Orthorhombic SrZnAsI from first principles

The formula and the starting structure were drawn at random, so another structure may well be more stable.

PBEsol: plane-wave DFT (VASP), gave the structure
HSE06@PBE: hybrid DFT (GPAW), at the PBEsol geometry
MACE-MPA-0: machine-learned potential, relaxed for itself
TPSS: meta-GGA DFT (VASP), at the PBEsol geometry

Computing times, on virtual CPUs of a shared server
Method | k-points | One run
PBEsol (VASP) | 9×8×6 | not given
TPSS (VASP) | 9×8×6 | not given
HSE06@PBE (GPAW) | 5×5×4 | 4 min on 2 CPUs
MACE-MPA-0 | n/a | under 1 s on 1 CPU
One run is the wall time to compute the 4-atom cell from scratch, at fixed geometry with those k-points, plus any analysis of its bands, orbitals and charges, which differs between methods.

A machine-learned potential finds that this structure, once disturbed, distorts and gains at least 111 meV per atom. Spin-orbit coupling is left out of the properties listed below, though the crystal holds I. The formation energy's elemental references include the I2 molecule.

The crystal is orthorhombic (Pmm2). Its primitive cell in POSCAR format:
SrZnAsI
1.0
4.3279 0 0
0 5.1181 0
0 0 6.7045
Zn As Sr I
1 1 1 1
Direct
0 0 0.4992
0.5 0 0.3581
0.5 0.5 0.1276
0 0.5 0.779

Sr has 2 As at 2.99 and 2 I at 3.19 Å; Zn has 2 As at 2.36 and 2 I at 3.17 Å.

Property | Method and value
Band gap (eV) | PBEsol gives 0.86, HSE06@PBE gives 1.58, TPSS gives 1.10
Formation energy (eV/atom) | PBEsol gives −0.713, MACE-MPA-0 gives −0.773
Volume per atom (Å³) | PBEsol gives 37.13, MACE-MPA-0 gives 39.67
Harmonic-mean electron mass (m_e) | PBEsol gives 0.200

In PBEsol the gap is indirect; the valence edge is mainly As p.

At 0 K, MACE-MPA-0 finds it unstable, with imaginary vibration at the zone centre (down to 41i cm⁻¹).